Relaxed point defects in Ba3Sc2O5Cu2Te2 (I4/mmm)

Each is one defect in a periodic cell, named by the atoms that it adds and removes. Nearby atoms may have rearranged, and its site needn't be the most stable one. Unless it was free, the lattice is the bulk crystal's, which may come from another functional.

Te in place of one Cu atom (Ba15Cu9O25Sc10Te11, charge +1), loosely relaxed in r2SCAN:
70
Lattice="8.4724 4.2362 0 4.2362 -8.4724 0 2.1181 2.1181 -14.5458" pbc="T T T"
O 10.575 2.064 -14.542
Sc 6.312 -6.356 -12.611
Sc 6.327 -2.104 -12.606
Sc 10.577 -2.099 -12.603
Sc 6.328 2.097 -12.631
Sc 10.57 2.096 -12.588
O 10.573 -4.242 -12.397
O 4.202 2.111 -12.365
O 8.441 2.093 -12.352
O 10.54 4.228 -12.373
O 6.307 -4.233 -12.304
O 4.213 -2.124 -12.317
O 8.451 -2.103 -12.349
O 12.686 -2.115 -12.308
O 6.315 -0.001 -12.346
O 10.591 -0.003 -12.282
Ba 8.448 -4.237 -10.783
Ba 4.153 0.02 -10.729
Ba 8.442 0.001 -10.671
Ba 8.392 4.191 -10.716
Ba 12.703 -0.007 -10.61
Te 10.492 -2.162 -8.879
Te 10.498 2.049 -8.853
Te 6.29 2.149 -8.883
Te 6.155 -1.737 -8.757
Te 6.169 -6.768 -8.737
Te 6.994 -4.253 -7.794
Cu 10.887 -4.237 -7.345
Cu 10.637 -0.102 -7.285
Cu 8.38 2.186 -7.263
Cu 4.014 -2.109 -7.169
Cu 12.453 -2.131 -7.162
Cu 8.48 -1.995 -7.228
Cu 2.148 -0.332 -7.074
Cu 6.391 0.292 -7.082
Cu 4.366 2.07 -7.147
Te 4.197 -4.215 -5.653
Te 8.52 0.051 -5.682
Te 8.799 -4.22 -5.56
Te 4.256 0.005 -5.604
Te 8.521 4.239 -5.6
Ba 6.376 -6.313 -3.921
Ba 2.12 -2.119 -3.872
Ba 6.381 -2.139 -3.929
Ba 10.638 -2.068 -3.858
Ba 6.409 2.083 -3.838
O 8.484 -2.116 -2.255
O 4.262 -6.344 -2.225
O 6.367 -4.226 -2.221
O 10.608 -4.233 -2.206
O 4.248 -2.118 -2.237
O 2.12 0.017 -2.223
O 6.36 -0.023 -2.215
O 10.59 0.007 -2.169
O 4.249 2.127 -2.214
O 8.482 2.11 -2.175
Sc 4.245 -4.225 -1.982
Sc 8.495 -4.223 -1.98
Sc 4.234 -0.003 -1.995
Sc 8.475 -0.022 -1.955
Sc 8.476 4.249 -1.978
Ba 6.36 -6.349 -0.059
O 4.233 -4.241 -0.014
O 8.479 -4.187 -0.014
O 12.687 -4.205 -0.014
Ba 2.094 -2.118 -0.048
Ba 6.336 -2.122 -0.039
Ba 10.592 -2.108 -0.004
O 4.222 -0.02 -0.033
Ba 6.343 2.109 -0.016

Te in place of one Sc atom (Ba15Cu10O25Sc9Te11, charge +1), loosely relaxed in r2SCAN:
70
Lattice="8.4724 4.2362 0 4.2362 -8.4724 0 2.1181 2.1181 -14.5458" pbc="T T T"
O 6.362 -6.357 -14.362
Sc 6.35 -2.067 -12.589
Sc 10.54 -2.126 -12.589
Sc 6.409 2.128 -12.589
Sc 10.602 2.063 -12.587
O 6.351 -4.233 -12.514
O 12.712 -2.129 -12.52
O 4.243 2.127 -12.514
O 10.599 4.232 -12.511
Te 6.355 -6.356 -12.449
O 10.595 -4.235 -12.275
O 4.24 -2.12 -12.283
O 8.455 -2.132 -12.297
O 6.346 0.021 -12.295
O 10.609 -0.022 -12.286
O 8.498 2.131 -12.295
Ba 8.48 -4.241 -10.588
Ba 4.244 -0.01 -10.588
Ba 8.469 0 -10.591
Ba 12.719 0.003 -10.586
Ba 8.47 4.238 -10.583
Te 10.593 -2.131 -8.852
Te 6.353 -2.129 -8.844
Te 6.361 2.119 -8.843
Te 10.606 2.112 -8.834
Te 6.357 -6.359 -8.713
Cu 10.577 -4.231 -7.272
Cu 4.253 -2.092 -7.266
Cu 8.464 -2.1 -7.27
Cu 6.348 -0.022 -7.275
Cu 10.582 -0.03 -7.277
Cu 8.475 2.119 -7.273
Cu 6.337 -4.219 -7.21
Cu 12.676 -2.131 -7.226
Cu 2.136 -0.03 -7.214
Cu 4.284 2.122 -7.221
Te 4.212 -4.222 -5.688
Te 8.481 -4.22 -5.685
Te 4.253 -0.002 -5.672
Te 8.472 0.007 -5.712
Te 8.46 4.221 -5.688
Ba 6.337 -6.363 -3.933
Ba 2.1 -2.101 -3.916
Ba 6.361 -2.124 -3.95
Ba 10.605 -2.128 -3.918
Ba 6.37 2.129 -3.918
O 6.346 -4.24 -2.235
O 4.235 -2.109 -2.238
O 8.477 -2.127 -2.237
O 6.366 0.001 -2.231
O 10.592 0 -2.229
O 4.237 2.119 -2.242
O 4.237 -6.374 -2.14
O 10.612 -4.238 -2.129
O 2.1 0.004 -2.136
O 8.475 2.135 -2.134
Sc 4.237 -4.224 -1.98
Sc 8.464 -4.238 -1.978
Sc 4.247 0.004 -1.978
Sc 8.476 -0.013 -1.974
Sc 8.472 4.236 -1.89
Ba 6.354 -2.117 -0.061
Ba 6.378 -6.325 -0.031
O 4.23 -4.153 -0.006
O 8.389 -4.246 -0.005
Ba 2.151 -2.139 -0.03
Ba 10.562 -2.098 -0.028
O 8.486 -0.089 -0.003
O 4.323 0.012 -0.006
Ba 6.335 2.086 -0.026

Te in place of one Sc atom (Ba15Cu10O25Sc9Te11, charge -1), relaxed in r2SCAN:
70
Lattice="8.4724 4.2362 0 4.2362 -8.4724 0 2.1181 2.1181 -14.5458" pbc="T T T"
Sc 10.517 -2.14 -12.584
Sc 6.324 -2.042 -12.579
Sc 10.615 2.072 -12.598
Sc 6.41 2.162 -12.599
O 4.322 2.154 -12.354
O 10.581 4.167 -12.374
Te 6.335 -6.321 -12.288
O 10.581 -4.227 -12.252
O 4.223 -2.087 -12.268
O 8.445 -2.092 -12.286
O 12.576 -2.11 -12.284
O 6.349 0.045 -12.3
O 10.579 -0.003 -12.305
O 8.49 2.136 -12.308
O 6.329 -4.087 -12.24
Ba 8.426 -4.244 -10.576
Ba 8.473 0.029 -10.631
Ba 12.704 -0.011 -10.57
Ba 4.186 0.075 -10.603
Ba 8.511 4.282 -10.587
Te 6.321 -2.048 -8.86
Te 10.537 -2.111 -8.83
Te 6.384 2.15 -8.832
Te 10.602 2.12 -8.823
Te 6.346 -6.316 -8.463
Cu 10.597 -4.208 -7.254
Cu 4.238 -2.117 -7.262
Cu 8.394 -2.137 -7.265
Cu 6.331 0.046 -7.27
Cu 10.612 -0.016 -7.263
Cu 8.5 2.124 -7.261
Cu 6.371 -4.025 -7.177
Cu 12.541 -2.149 -7.165
Cu 2.099 -0.098 -7.162
Cu 4.389 2.065 -7.164
Te 4.227 -4.223 -5.68
Te 8.506 -4.227 -5.68
Te 4.264 -0.054 -5.665
Te 8.467 -0.019 -5.737
Te 8.444 4.195 -5.653
Ba 6.378 -6.347 -3.994
Ba 2.141 -2.164 -3.957
Ba 6.376 -2.141 -3.915
Ba 10.582 -2.105 -3.932
Ba 6.338 2.067 -3.943
O 2.191 -0.013 -2.4
O 8.481 2.031 -2.392
O 4.255 -6.331 -2.324
O 10.558 -4.253 -2.301
O 4.239 2.108 -2.262
O 6.36 -4.245 -2.243
O 4.256 -2.134 -2.223
O 8.475 -2.136 -2.237
O 6.366 -0.031 -2.232
O 10.602 -0.022 -2.233
Sc 8.498 4.207 -2.242
Sc 8.471 -4.265 -1.987
Sc 4.238 -4.243 -1.982
Sc 4.252 -0.001 -2.003
Sc 8.494 -0.027 -1.994
O 8.592 4.094 -0.405
Ba 6.254 -6.473 -0.057
Ba 6.356 -2.121 -0.054
O 4.247 -4.281 -0.007
O 8.482 -4.242 -0.014
Ba 10.691 -2.241 -0.032
Ba 2.047 -2.032 -0.049
O 4.224 0.013 -0.027
O 8.475 -0.002 -0.023
Ba 6.485 2.206 -0.046

Te in place of one Sc atom (Ba15Cu10O25Sc9Te11, charge -3), relaxed in r2SCAN:
70
Lattice="8.4724 4.2362 0 4.2362 -8.4724 0 2.1181 2.1181 -14.5458" pbc="T T T"
Ba 8.339 -4.495 -14.481
Ba 12.819 -0.134 -14.508
Ba 4.127 0.117 -14.518
Ba 8.628 4.491 -14.467
O 12.253 -1.979 -12.78
O 4.701 1.951 -12.813
Sc 10.361 -2.18 -12.687
Sc 6.588 2.18 -12.689
Sc 6.357 -2.091 -12.573
Sc 10.595 2.092 -12.56
O 6.529 -0.021 -12.377
O 10.431 0.02 -12.365
O 4.241 -2.114 -12.334
O 10.583 -4.238 -12.236
O 10.642 4.116 -12.152
O 6.314 -4.102 -12.127
O 8.367 -2.176 -12.089
O 8.584 2.183 -12.088
Te 6.368 -6.342 -11.967
Ba 12.621 -0.115 -10.719
Ba 4.336 0.124 -10.726
Ba 8.467 -4.318 -10.565
Ba 8.473 0.002 -10.598
Ba 8.481 4.349 -10.591
Te 6.265 -2.136 -8.874
Te 10.667 2.16 -8.891
Te 10.519 -2.103 -8.737
Te 6.44 2.126 -8.732
Te 6.357 -6.353 -8.33
Cu 8.291 -2.16 -7.259
Cu 6.29 -0.076 -7.27
Cu 10.633 0.104 -7.272
Cu 8.659 2.164 -7.252
Cu 10.61 -4.208 -7.195
Cu 4.208 -2.129 -7.229
Cu 6.346 -4.039 -7.098
Cu 12.528 -2.145 -7.088
Cu 2.109 -0.195 -7.089
Cu 4.432 2.073 -7.1
Te 8.481 0.004 -5.753
Te 4.19 -4.205 -5.615
Te 8.509 -4.209 -5.631
Te 4.26 -0.066 -5.605
Te 8.442 4.191 -5.59
Ba 6.358 -6.36 -4.013
Ba 6.378 -2.126 -3.952
Ba 2.144 -2.133 -3.866
Ba 10.551 -2.095 -3.884
Ba 6.354 2.099 -3.943
O 4.232 -6.328 -2.389
O 6.311 -4.233 -2.432
O 6.412 -0.022 -2.413
O 4.231 2.113 -2.388
O 10.515 -4.242 -2.251
O 2.196 0.001 -2.254
O 8.479 2.085 -2.338
O 4.274 -2.118 -2.17
O 8.447 -2.122 -2.183
O 10.588 -0.001 -2.229
Sc 8.472 4.243 -2.177
Sc 4.252 -4.257 -1.982
Sc 8.387 -4.289 -2.023
Sc 4.327 0.039 -2.019
Sc 8.469 0.01 -1.957
O 12.7 -4.212 -0.334
O 8.038 -4.375 -0.111
Ba 6.357 -2.118 -0.083
O 4.69 0.152 -0.112
O 4.341 -4.369 -0.016
O 8.373 0.11 -0.001

Te in place of one Sc atom (Ba15Cu10O25Sc9Te11, charge -5), loosely relaxed in r2SCAN:
70
Lattice="8.4724 4.2362 0 4.2362 -8.4724 0 2.1181 2.1181 -14.5458" pbc="T T T"
Ba 8.286 -4.419 -14.483
Ba 12.91 -0.177 -14.445
Ba 4.023 0.205 -14.445
Ba 8.655 4.443 -14.439
Sc 10.494 -2.115 -12.731
Sc 6.349 -2.019 -12.741
Sc 10.587 2.016 -12.706
Sc 6.462 2.124 -12.738
O 6.373 -3.958 -12.595
O 12.434 -2.093 -12.59
O 4.517 2.106 -12.63
O 10.566 3.961 -12.607
O 10.6 -4.232 -12.521
O 4.233 -2.122 -12.516
O 8.423 -2.036 -12.356
O 6.426 0.05 -12.353
O 10.513 -0.052 -12.315
O 8.519 2.045 -12.299
Ba 8.469 -4.235 -10.908
Ba 4.229 -0.001 -10.891
Ba 12.717 -0.009 -10.872
Ba 8.464 4.246 -10.863
Ba 8.464 -0.013 -10.672
Te 6.373 -6.372 -10.288
Te 10.566 -2.178 -8.895
Te 6.292 -2.115 -8.893
Te 6.327 2.139 -8.933
Te 10.609 2.11 -8.909
Cu 10.681 -0.047 -7.362
Cu 8.458 2.225 -7.376
Cu 10.652 -4.292 -7.283
Cu 4.196 -2.125 -7.276
Cu 8.401 -2.149 -7.328
Cu 6.321 0.033 -7.331
Te 6.338 -6.355 -7.204
Cu 6.365 -3.81 -6.996
Cu 12.264 -2.138 -7.003
Cu 2.099 -0.442 -7.001
Cu 4.669 2.087 -7
Te 8.5 0.03 -5.822
Te 4.12 -4.121 -5.562
Te 8.621 -4.143 -5.596
Te 4.335 -0.113 -5.572
Te 8.375 4.126 -5.536
Ba 6.422 -2.137 -3.984
Ba 6.354 -6.35 -3.899
Ba 2.079 -2.089 -3.867
Ba 10.607 -2.073 -3.888
Ba 6.349 2.064 -3.887
O 6.345 -4.193 -2.366
O 4.27 -2.096 -2.369
O 8.482 -2.125 -2.366
O 6.398 -0.051 -2.38
O 4.22 -6.321 -2.267
O 10.568 -4.24 -2.272
O 10.581 0.026 -2.305
O 4.258 2.115 -2.316
O 2.15 -0.006 -2.24
O 8.458 2.083 -2.24
Sc 4.229 -4.178 -2.07
Sc 8.459 -4.247 -2.064
Sc 4.286 -0.002 -2.062
Sc 8.454 4.243 -2.091
Sc 8.486 -0.037 -2.022
O 12.699 -4.223 -0.219
O 4.322 -4.079 -0.152
O 8.313 -4.153 -0.146
Ba 6.353 -2.131 -0.126
O 8.378 -0.207 -0.117
O 4.461 -0.065 -0.148

Te in place of one Sc atom (Ba15Cu10O25Sc9Te11, charge -2, atomic moments summing to 0.8 μB), relaxed in r2SCAN:
70
Lattice="8.4724 4.2362 0 4.2362 -8.4724 0 2.1181 2.1181 -14.5458" pbc="T T T"
Ba 12.81 -0.191 -14.473
Ba 4.148 0.13 -14.533
Ba 8.596 4.39 -14.521
Sc 10.409 -2.155 -12.631
Sc 6.333 -2.066 -12.566
O 4.562 2.026 -12.568
Sc 10.608 2.098 -12.58
Sc 6.521 2.165 -12.646
O 10.488 0.029 -12.368
O 10.557 -4.241 -12.281
O 4.227 -2.091 -12.284
O 12.323 -2.05 -12.316
O 6.456 0.008 -12.335
O 10.638 4.175 -12.303
Te 6.372 -6.318 -12.155
O 6.293 -4.085 -12.155
O 8.387 -2.141 -12.184
O 8.554 2.194 -12.184
Ba 4.264 0.108 -10.653
Ba 8.45 -4.291 -10.585
Ba 8.479 0.023 -10.612
Ba 12.657 -0.041 -10.594
Ba 8.478 4.37 -10.608
Te 6.305 -2.064 -8.857
Te 10.626 2.182 -8.87
Te 10.531 -2.097 -8.755
Te 6.424 2.169 -8.802
Te 6.352 -6.312 -8.434
Cu 4.215 -2.183 -7.258
Cu 8.36 -2.151 -7.26
Cu 6.32 0.051 -7.278
Cu 10.624 0.112 -7.276
Cu 8.581 2.106 -7.257
Cu 10.603 -4.21 -7.219
Cu 6.361 -4.019 -7.156
Cu 4.399 2.066 -7.16
Cu 12.57 -2.173 -7.128
Cu 2.078 -0.108 -7.117
Te 8.477 -0.019 -5.732
Te 4.209 -4.232 -5.638
Te 8.505 -4.227 -5.644
Te 4.263 -0.081 -5.649
Te 8.435 4.167 -5.607
Ba 6.374 -6.363 -3.988
Ba 2.148 -2.157 -3.903
Ba 6.371 -2.148 -3.927
Ba 10.566 -2.107 -3.906
Ba 6.342 2.065 -3.945
O 4.248 -6.339 -2.361
O 8.479 2.054 -2.357
O 6.34 -4.252 -2.299
O 10.54 -4.258 -2.306
O 2.189 -0.017 -2.295
O 6.391 -0.039 -2.323
O 4.237 2.098 -2.311
O 4.266 -2.142 -2.199
O 8.46 -2.133 -2.215
O 10.596 -0.018 -2.223
Sc 8.475 4.214 -2.216
Sc 4.236 -4.266 -1.964
Sc 8.445 -4.279 -2.02
Sc 4.295 0 -2.021
Sc 8.489 -0.016 -1.968
O 8.473 4.191 -0.375
O 8.357 -4.286 -0.065
Ba 6.369 -2.122 -0.073
O 4.476 0.049 -0.077
Ba 6.254 -6.547 -0.014
O 4.291 -4.354 0.001
O 8.405 0.073 -0.01

Te in place of one Sc atom (Ba15Cu10O25Sc9Te11, charge -4, atomic moments summing to 0.6 μB), loosely relaxed in r2SCAN:
70
Lattice="8.4724 4.2362 0 4.2362 -8.4724 0 2.1181 2.1181 -14.5458" pbc="T T T"
Ba 8.291 -4.424 -14.468
Ba 12.913 -0.184 -14.431
Ba 4.021 0.206 -14.427
Ba 8.662 4.449 -14.425
Sc 10.502 -2.109 -12.726
Sc 6.362 -2.035 -12.736
Sc 10.578 2.034 -12.7
Sc 6.443 2.117 -12.729
O 4.499 2.102 -12.556
O 10.593 -4.232 -12.5
O 6.373 -3.974 -12.536
O 4.235 -2.12 -12.504
O 12.445 -2.091 -12.541
O 10.566 3.98 -12.544
O 6.42 0.036 -12.351
O 8.435 -2.046 -12.335
O 10.519 -0.038 -12.319
O 8.504 2.051 -12.303
Ba 8.492 -4.21 -10.867
Ba 4.26 -0.032 -10.862
Ba 12.684 0.021 -10.85
Ba 8.43 4.213 -10.838
Ba 8.466 -0.008 -10.678
Te 6.353 -6.354 -10.388
Te 10.576 -2.16 -8.873
Te 6.302 -2.131 -8.891
Te 6.329 2.124 -8.913
Te 10.598 2.117 -8.904
Te 6.353 -6.353 -7.5
Cu 8.455 2.214 -7.358
Cu 10.634 -4.279 -7.283
Cu 4.2 -2.124 -7.285
Cu 8.402 -2.144 -7.318
Cu 6.323 -0.004 -7.324
Cu 10.672 -0.028 -7.342
Cu 6.357 -3.813 -6.978
Cu 12.291 -2.135 -6.981
Cu 2.12 -0.428 -6.994
Cu 4.67 2.087 -6.982
Te 8.497 0.031 -5.813
Te 8.592 -4.167 -5.616
Te 4.134 -4.141 -5.58
Te 4.319 -0.098 -5.591
Te 8.4 4.147 -5.566
Ba 6.361 -6.349 -3.976
Ba 6.411 -2.12 -3.968
Ba 2.094 -2.107 -3.864
Ba 10.6 -2.079 -3.878
Ba 6.356 2.072 -3.875
O 6.351 -4.212 -2.4
O 4.273 -2.103 -2.362
O 8.471 -2.122 -2.356
O 6.388 -0.04 -2.366
O 4.238 2.116 -2.355
O 4.245 -6.328 -2.313
O 10.571 -4.239 -2.278
O 2.145 0.006 -2.287
O 10.588 0.014 -2.306
O 8.468 2.089 -2.253
Sc 8.453 -4.254 -2.064
Sc 4.242 -4.197 -2.071
Sc 4.27 0.004 -2.064
Sc 8.465 4.249 -2.101
Sc 8.488 -0.03 -2.018
O 12.711 -4.215 -0.217
O 8.338 -4.154 -0.14
O 4.358 -4.137 -0.147
Ba 6.352 -2.121 -0.134
O 4.39 -0.071 -0.14
O 8.363 -0.148 -0.107

Ba in place of one O atom (Ba16Cu10O24Sc10Te10, charge +2), loosely relaxed in r2SCAN:
70
Lattice="8.4724 4.2362 0 4.2362 -8.4724 0 2.1181 2.1181 -14.5458" pbc="T T T"
O 10.569 6.145 -14.454
O 6.374 -1.922 -14.446
Ba 6.357 -4.239 -13.259
Sc 10.594 -2.119 -12.62
Sc 10.594 2.015 -12.614
Sc 6.354 2.216 -12.611
O 10.636 -4.192 -12.365
Sc 6.35 -1.674 -12.376
O 10.551 -0.05 -12.366
Sc 2.127 1.662 -12.385
O 8.472 2.115 -12.356
O 4.354 -2.288 -12.342
O 8.394 -2.177 -12.31
O 12.799 -2.061 -12.301
O 4.118 2.284 -12.347
O 6.285 0.231 -12.097
O 10.667 3.998 -12.102
Ba 8.55 0.085 -10.507
Ba 8.405 4.158 -10.505
Ba 8.57 -4.234 -10.446
Ba 4.241 0 -10.359
Ba 12.599 0 -10.428
Te 6.332 -6.331 -8.928
Te 6.404 -2.132 -8.905
Te 10.593 -2.112 -8.737
Te 6.345 2.071 -8.678
Te 10.596 2.165 -8.702
Cu 6.374 -4.238 -7.296
Cu 12.787 -2.22 -7.273
Cu 4.363 -2.048 -7.267
Cu 4.109 2.138 -7.255
Cu 10.642 -4.232 -7.215
Cu 8.427 -2.014 -7.247
Cu 6.379 -0.153 -7.202
Cu 10.474 0.025 -7.229
Cu 2.131 0.156 -7.249
Cu 8.475 2.086 -7.183
Te 4.228 -4.241 -5.808
Te 8.466 -4.208 -5.726
Te 4.236 0.019 -5.678
Te 8.504 4.217 -5.67
Te 8.446 0.004 -5.598
Ba 6.313 -6.356 -4.026
Ba 6.319 -2.167 -4.008
Ba 2.138 -2.133 -3.98
Ba 10.642 -2.097 -4.039
Ba 6.346 2.159 -4.011
O 8.43 -2.116 -2.295
O 6.348 -0.004 -2.28
O 4.273 2.111 -2.281
O 4.238 -6.356 -2.221
O 6.356 -4.278 -2.231
O 10.582 -4.195 -2.24
O 4.242 -2.153 -2.244
O 2.131 0.001 -2.198
O 10.58 -0.012 -2.196
O 8.46 2.142 -2.247
Sc 8.47 -4.232 -2.127
Sc 4.279 -0.08 -2.075
Sc 8.422 0.074 -2.086
Sc 4.238 -4.271 -1.896
Sc 8.471 4.263 -1.912
Ba 6.82 -6.37 -0.371
Ba 10.123 -2.107 -0.379
O 8.473 -4.236 -0.086
Ba 2.115 -2.125 -0.146
Ba 6.32 -2.102 -0.094
O 4.266 -0.026 -0.058
O 8.436 0.01 -0.062
Ba 6.388 2.097 -0.106

Ba in place of one O atom (Ba16Cu10O24Sc10Te10, charge +4), relaxed in r2SCAN:
70
Lattice="8.4724 4.2362 0 4.2362 -8.4724 0 2.1181 2.1181 -14.5458" pbc="T T T"
O 6.404 -1.792 -14.455
O 10.541 6.017 -14.456
Ba 6.334 -4.241 -13.318
Sc 10.616 -2.114 -12.633
Sc 10.535 1.98 -12.639
Sc 6.413 2.258 -12.628
Sc 6.381 -1.527 -12.463
Sc 2.123 1.529 -12.459
O 8.48 2.12 -12.388
O 10.653 -4.168 -12.329
O 4.561 -2.429 -12.299
O 8.331 -2.21 -12.277
O 12.868 -2.021 -12.275
O 10.555 -0.061 -12.329
O 3.944 2.44 -12.325
O 6.22 0.324 -12.052
O 10.757 3.913 -12.064
Ba 8.539 0.07 -10.459
Ba 8.432 4.175 -10.463
Ba 8.653 -4.214 -10.406
Ba 12.546 0.015 -10.383
Ba 4.255 -0.019 -10.28
Te 6.347 -6.285 -8.957
Te 6.418 -2.171 -8.885
Te 10.617 -2.107 -8.702
Te 6.365 2.095 -8.687
Te 10.588 2.174 -8.668
Cu 6.317 -4.261 -7.266
Cu 12.826 -2.181 -7.271
Cu 4.369 -2.147 -7.261
Cu 2.072 0.209 -7.255
Cu 4.12 2.148 -7.262
Cu 10.568 -4.239 -7.187
Cu 8.458 -2.073 -7.247
Cu 6.388 -0.132 -7.249
Cu 10.511 0.038 -7.186
Cu 8.465 2.09 -7.167
Te 4.224 0 -5.768
Te 4.224 -4.278 -5.739
Te 8.425 -4.225 -5.709
Te 8.476 4.246 -5.688
Te 8.434 -0.018 -5.637
Ba 10.592 -2.104 -4.072
Ba 6.356 2.148 -4.059
Ba 6.348 -6.389 -4.049
Ba 6.297 -2.153 -4.043
Ba 2.124 -2.124 -4.026
O 6.34 -4.302 -2.269
O 10.593 -4.179 -2.28
O 4.232 -2.134 -2.263
O 8.409 -2.124 -2.327
O 6.344 0 -2.279
O 4.28 2.112 -2.321
O 8.466 2.129 -2.274
Sc 8.464 -4.238 -2.168
O 2.109 0.022 -2.22
O 10.597 -0.035 -2.232
Sc 4.267 -0.073 -2.095
Sc 8.425 0.072 -2.121
Sc 4.243 -4.248 -1.884
Sc 8.461 4.238 -1.889
O 4.235 -6.358 -1.582
Ba 6.841 -6.356 -0.386
Ba 10.102 -2.114 -0.425
Ba 2.115 -2.124 -0.236
Ba 6.358 -2.071 -0.21
Ba 6.355 2.068 -0.213
O 8.477 -4.238 -0.098
O 4.261 -0.008 -0.067
O 8.45 0.005 -0.08

Ba in place of one O atom (Ba16Cu10O24Sc10Te10, charge +3, atomic moments summing to 0.5 μB), relaxed in r2SCAN:
70
Lattice="8.4724 4.2362 0 4.2362 -8.4724 0 2.1181 2.1181 -14.5458" pbc="T T T"
O 6.383 -1.893 -14.444
O 10.559 6.118 -14.449
Ba 6.333 -4.24 -13.278
Sc 10.603 -2.113 -12.632
Sc 10.588 1.998 -12.629
Sc 6.366 2.24 -12.619
O 10.642 -4.177 -12.351
Sc 6.354 -1.612 -12.406
O 10.56 -0.053 -12.35
Sc 2.136 1.604 -12.41
O 8.477 2.119 -12.373
O 4.407 -2.321 -12.34
O 8.369 -2.176 -12.305
O 12.835 -2.05 -12.297
O 4.067 2.341 -12.346
O 6.26 0.264 -12.091
O 10.704 3.97 -12.092
Ba 8.547 0.084 -10.496
Ba 8.413 4.163 -10.491
Ba 8.61 -4.21 -10.428
Ba 12.613 0.003 -10.42
Ba 4.253 -0.008 -10.321
Te 6.344 -6.321 -8.934
Te 6.424 -2.135 -8.882
Te 10.609 -2.106 -8.729
Te 6.359 2.092 -8.679
Te 10.605 2.163 -8.688
Cu 6.329 -4.25 -7.279
Cu 12.814 -2.203 -7.27
Cu 4.39 -2.119 -7.26
Cu 2.11 0.159 -7.256
Cu 4.117 2.145 -7.259
Cu 10.61 -4.218 -7.194
Cu 8.464 -2.049 -7.229
Cu 6.385 -0.132 -7.213
Cu 10.466 0.026 -7.199
Cu 8.485 2.063 -7.18
Te 4.215 -4.264 -5.772
Te 8.439 -4.222 -5.715
Te 4.226 0.005 -5.718
Te 8.488 4.224 -5.682
Te 8.438 -0.015 -5.599
Ba 6.315 -6.376 -4.028
Ba 6.305 -2.158 -4.021
Ba 2.129 -2.126 -4.001
Ba 10.627 -2.106 -4.045
Ba 6.344 2.153 -4.035
O 6.346 -4.283 -2.256
O 10.582 -4.193 -2.266
O 8.421 -2.119 -2.315
O 6.342 0.001 -2.277
O 4.266 2.112 -2.306
O 8.459 2.135 -2.254
Sc 8.462 -4.235 -2.151
O 4.235 -2.14 -2.244
O 2.119 0.006 -2.211
O 10.585 -0.016 -2.22
Sc 4.272 -0.073 -2.083
Sc 8.418 0.074 -2.106
O 4.233 -6.358 -1.922
Sc 4.238 -4.251 -1.896
Sc 8.464 4.241 -1.907
Ba 6.82 -6.361 -0.387
Ba 10.116 -2.109 -0.418
Ba 2.114 -2.125 -0.181
O 8.473 -4.236 -0.098
Ba 6.336 -2.083 -0.13
O 4.261 -0.007 -0.062
O 8.443 0.005 -0.074
Ba 6.37 2.081 -0.142

Ba in place of one Te atom (Ba16Cu10O25Sc10Te9, charge +2), loosely relaxed in r2SCAN:
70
Lattice="8.4724 4.2362 0 4.2362 -8.4724 0 2.1181 2.1181 -14.5458" pbc="T T T"
Ba 8.462 -4.25 -14.536
Ba 4.23 0.012 -14.541
Ba 12.722 -0.015 -14.538
Ba 8.492 4.244 -14.533
Sc 6.358 -6.356 -12.583
Sc 6.358 -2.113 -12.621
Sc 10.585 -2.13 -12.619
Sc 6.365 2.12 -12.619
Sc 10.593 2.108 -12.617
O 6.356 -4.224 -12.409
O 10.595 -4.241 -12.381
O 4.24 -2.122 -12.382
O 8.47 -2.122 -12.363
O 12.698 -2.124 -12.411
O 6.36 0.004 -12.366
O 10.591 -0.011 -12.361
O 4.253 2.116 -12.407
O 8.482 2.115 -12.363
O 10.59 4.217 -12.412
Ba 4.222 0.001 -10.764
Ba 12.723 -0.015 -10.761
Ba 8.468 -4.258 -10.748
Ba 8.475 -0.004 -10.724
Ba 8.481 4.254 -10.74
Te 6.36 -2.132 -9.048
Te 10.584 -2.104 -9.024
Te 6.355 2.088 -9.031
Te 10.579 2.118 -9.021
Ba 6.387 -6.342 -7.763
Cu 10.585 -4.241 -7.417
Cu 4.231 -2.109 -7.396
Cu 8.581 -2.041 -7.331
Cu 6.397 -0.235 -7.272
Cu 10.559 0.139 -7.305
Cu 8.333 2.058 -7.325
Cu 11.802 -2.083 -6.864
Cu 2.072 -0.909 -6.854
Cu 6.41 -3.281 -6.849
Cu 5.216 2.037 -6.833
Te 4.256 -4.213 -5.761
Te 8.508 -4.247 -5.767
Te 8.446 4.237 -5.758
Te 4.231 -0.033 -5.743
Te 8.482 0.004 -5.735
Ba 6.356 -6.356 -3.848
Ba 2.113 -2.139 -3.828
Ba 6.371 -2.104 -3.832
Ba 10.58 -2.115 -3.834
Ba 6.385 2.114 -3.822
O 4.244 -6.353 -2.259
O 6.36 -4.241 -2.27
O 4.242 -2.119 -2.263
O 8.476 -2.124 -2.251
O 2.125 0.002 -2.256
O 4.24 2.115 -2.268
O 10.595 -4.237 -2.242
O 6.363 0.002 -2.247
O 10.597 -0.009 -2.241
O 8.485 2.113 -2.232
Sc 4.248 -4.234 -1.974
Sc 8.473 -4.244 -1.971
Sc 4.241 0.001 -1.972
Sc 8.479 -0.009 -1.962
Sc 8.479 4.241 -1.962
O 4.258 -4.221 -0.034
O 8.45 -4.239 -0.031
Ba 6.36 -2.12 0
O 0.013 0.004 -0.027
O 4.255 -0.006 -0.032
O 8.469 -0.03 -0.026
